Relaxed structures: P21/m MoTe2(001) on I41/amd YVO4(100)

2 cells of MoTe2(001) on 1 of YVO4(100), with [100] along [001]; the film is strained by +1.6% and −0.7% in the plane and −0.5% along its normal. The learned potential PET-MAD placed the film on the substrate, for up to three pairs of terminations. DFT then relaxed up to 6 Å on each side of the interface, with the rest of the substrate held and the rest of the film rigid, and the same atoms of each slab alone.

The interface (8 Mo, 48 O, 16 Te, 12 V and 12 Y atoms), relaxed in r2SCAN+rVV10:
96
Lattice="6.2837 0 0 0 7.1039 0 0 0 48" pbc="T T F"
O 5.881 0.001 7.383
O 5.119 3.547 7.382
O 3.581 1.297 8.517
O 1.136 2.249 8.516
O 1.136 4.851 8.511
O 3.584 5.801 8.514
V 6.276 3.55 8.568
V 4.726 7.101 8.571
Y 3.182 3.549 8.708
Y 1.534 7.101 8.707
O 5.217 3.552 9.946
O 5.785 7.098 9.948
O 2.678 3.553 10.884
O 2.038 7.1 10.885
V 3.14 0 12.196
O 4.229 1.308 12.199
O 0.488 2.243 12.199
V 1.575 3.552 12.195
Y 4.727 3.552 12.17
O 0.484 4.859 12.2
O 4.228 5.795 12.204
Y 6.272 7.103 12.172
O 2.048 0 13.501
O 2.665 3.552 13.501
O 5.807 0 14.426
O 5.189 3.552 14.426
Y 1.571 0 15.739
V 4.713 0 15.739
O 3.619 1.313 15.739
O 1.094 2.239 15.739
V 0 3.552 15.739
Y 3.142 3.552 15.739
O 1.094 4.865 15.739
O 3.619 5.79 15.739
O 5.807 0 17.052
O 5.189 3.552 17.052
O 2.048 0 17.977
O 2.665 3.552 17.977
Y 0 0 19.291
V 3.142 0 19.291
O 4.236 1.313 19.291
O 0.477 2.239 19.291
V 1.571 3.552 19.291
Y 4.713 3.552 19.291
O 0.477 4.865 19.291
O 4.236 5.79 19.291
O 2.048 0 20.604
O 2.665 3.552 20.604
O 5.807 0 21.529
O 5.189 3.552 21.529
V 4.714 0.001 22.835
O 3.627 1.312 22.831
O 1.084 2.241 22.833
Y 3.135 3.553 22.847
V 6.281 3.553 22.837
O 1.084 4.865 22.831
O 3.627 5.793 22.832
Y 1.579 0.001 22.851
O 5.808 0.001 24.151
O 5.186 3.554 24.151
O 2.066 0.004 25.074
O 2.648 3.557 25.065
Y 0.019 0.005 26.34
Y 4.679 3.558 26.341
V 3.124 0.005 26.438
V 1.574 3.557 26.417
O 4.255 1.315 26.493
O 0.444 2.247 26.472
O 0.444 4.867 26.471
O 4.256 5.801 26.495
O 2.697 3.556 27.641
O 1.989 0.008 27.654
Te 5.643 0.012 29.78
Te 5.626 3.564 29.775
Te 2.485 1.791 30.384
Te 2.485 5.337 30.382
Mo 6.266 1.788 31.71
Mo 6.267 5.339 31.71
Mo 4.004 0.012 31.921
Mo 4.008 3.564 31.93
Te 1.514 0.012 33.225
Te 1.512 3.564 33.224
Te 4.632 1.785 33.862
Te 4.635 5.343 33.862
Te 1.296 1.788 36.677
Te 1.296 5.34 36.677
Te 4.462 0.006 37.287
Te 4.462 3.558 37.287
Mo 0.652 0.008 38.617
Mo 0.652 3.56 38.617
Mo 2.919 1.782 38.828
Mo 2.919 5.334 38.828
Te 5.393 1.783 40.191
Te 5.393 5.335 40.191
Te 2.273 0.008 40.771
Te 2.273 3.559 40.771

The strained slab of P21/m MoTe2(001) alone (8 Mo and 16 Te atoms), relaxed in r2SCAN+rVV10:
24
Lattice="6.2837 0 0 0 7.1039 0 0 0 24" pbc="T T F"
Te 5.586 0.023 6.485
Te 5.589 3.576 6.487
Te 2.399 1.799 7.061
Te 2.399 5.351 7.064
Mo 6.2 1.798 8.425
Mo 6.2 5.353 8.425
Mo 3.942 0.026 8.63
Mo 3.944 3.573 8.63
Te 1.455 0.024 9.949
Te 1.454 3.576 9.946
Te 4.553 1.799 10.568
Te 4.551 5.351 10.565
Te 1.137 1.803 13.393
Te 1.137 5.355 13.393
Te 4.304 0.021 14.002
Te 4.304 3.573 14.002
Mo 0.494 0.024 15.333
Mo 0.494 3.575 15.333
Mo 2.76 1.797 15.543
Mo 2.76 5.349 15.543
Te 5.234 1.798 16.906
Te 5.234 5.35 16.906
Te 2.115 0.023 17.486
Te 2.115 3.575 17.486

The interface (8 Mo, 48 O, 16 Te, 12 V and 12 Y atoms), relaxed in r2SCAN+rVV10:
96
Lattice="6.2837 0 0 0 7.1039 0 0 0 48" pbc="T T F"
O 5.881 0.001 7.382
O 5.119 3.547 7.381
O 3.581 1.297 8.515
O 1.136 2.249 8.514
O 1.136 4.851 8.509
O 3.584 5.801 8.513
V 6.276 3.55 8.567
V 4.726 7.101 8.569
Y 3.182 3.549 8.706
Y 1.534 7.101 8.705
O 5.217 3.552 9.945
O 5.785 7.098 9.946
O 2.678 3.553 10.883
O 2.038 7.1 10.884
V 3.14 0 12.194
O 4.229 1.308 12.197
O 0.488 2.243 12.198
V 1.575 3.552 12.194
Y 4.727 3.552 12.169
O 0.484 4.859 12.199
O 4.228 5.795 12.203
Y 6.272 7.103 12.171
O 2.048 0 13.499
O 2.665 3.552 13.499
O 5.807 0 14.424
O 5.189 3.552 14.424
Y 1.571 0 15.738
V 4.713 0 15.738
O 3.619 1.313 15.738
O 1.094 2.239 15.738
V 0 3.552 15.738
Y 3.142 3.552 15.738
O 1.094 4.865 15.738
O 3.619 5.79 15.738
O 5.807 0 17.051
O 5.189 3.552 17.051
O 2.048 0 17.976
O 2.665 3.552 17.976
Y 0 0 19.29
V 3.142 0 19.29
O 4.236 1.313 19.29
O 0.477 2.239 19.29
V 1.571 3.552 19.29
Y 4.713 3.552 19.29
O 0.477 4.865 19.29
O 4.236 5.79 19.29
O 2.048 0 20.603
O 2.665 3.552 20.603
O 5.807 0 21.528
O 5.189 3.552 21.528
Y 1.578 0.001 22.844
V 4.715 0 22.834
O 3.627 1.312 22.83
O 1.086 2.241 22.831
Y 3.134 3.552 22.849
V 6.282 3.553 22.833
O 1.086 4.864 22.83
O 3.629 5.792 22.831
O 5.81 0.001 24.148
O 5.188 3.553 24.149
O 2.062 0.001 25.063
O 2.647 3.554 25.073
Y 0.034 0.002 26.337
Y 4.693 3.554 26.337
V 3.139 0.002 26.412
V 1.587 3.555 26.435
O 4.267 1.313 26.467
O 0.458 2.245 26.495
O 0.457 4.864 26.491
O 4.269 5.796 26.467
O 2.018 0.006 27.638
O 2.722 3.553 27.654
Te 5.347 3.548 29.769
Te 5.363 7.101 29.759
Te 2.218 1.77 30.369
Te 2.218 5.327 30.374
Mo 4.721 1.768 31.696
Mo 4.722 5.329 31.697
Mo 0.701 3.547 31.908
Mo 0.696 7.1 31.915
Te 3.192 3.547 33.207
Te 3.193 7.101 33.211
Te 0.07 1.774 33.849
Te 0.074 5.321 33.848
Te 3.427 1.791 36.652
Te 3.427 5.343 36.652
Te 0.249 0.014 37.258
Te 0.249 3.566 37.258
Mo 4.067 0.012 38.595
Mo 4.067 3.564 38.595
Mo 1.799 1.783 38.796
Mo 1.799 5.335 38.796
Te 5.608 1.782 40.169
Te 5.608 5.335 40.169
Te 2.439 0.009 40.74
Te 2.439 3.561 40.74

The strained slab of P21/m MoTe2(001) alone (8 Mo and 16 Te atoms), relaxed in r2SCAN+rVV10:
24
Lattice="6.2837 0 0 0 7.1039 0 0 0 24" pbc="T T F"
Te 6.014 0.012 6.489
Te 6.012 3.564 6.493
Te 2.907 1.788 7.071
Te 2.906 5.34 7.074
Mo 5.391 1.784 8.427
Mo 5.393 5.344 8.427
Mo 1.364 0.014 8.644
Mo 1.363 3.561 8.644
Te 3.856 3.563 9.949
Te 3.855 0.011 9.954
Te 0.732 1.787 10.577
Te 0.735 5.34 10.574
Te 3.56 1.79 13.399
Te 3.56 5.342 13.399
Te 0.381 0.013 14.005
Te 0.381 3.565 14.005
Mo 4.2 0.011 15.342
Mo 4.2 3.562 15.342
Mo 1.931 1.781 15.543
Mo 1.931 5.333 15.543
Te 5.741 1.781 16.916
Te 5.741 5.333 16.916
Te 2.571 0.007 17.487
Te 2.571 3.559 17.487
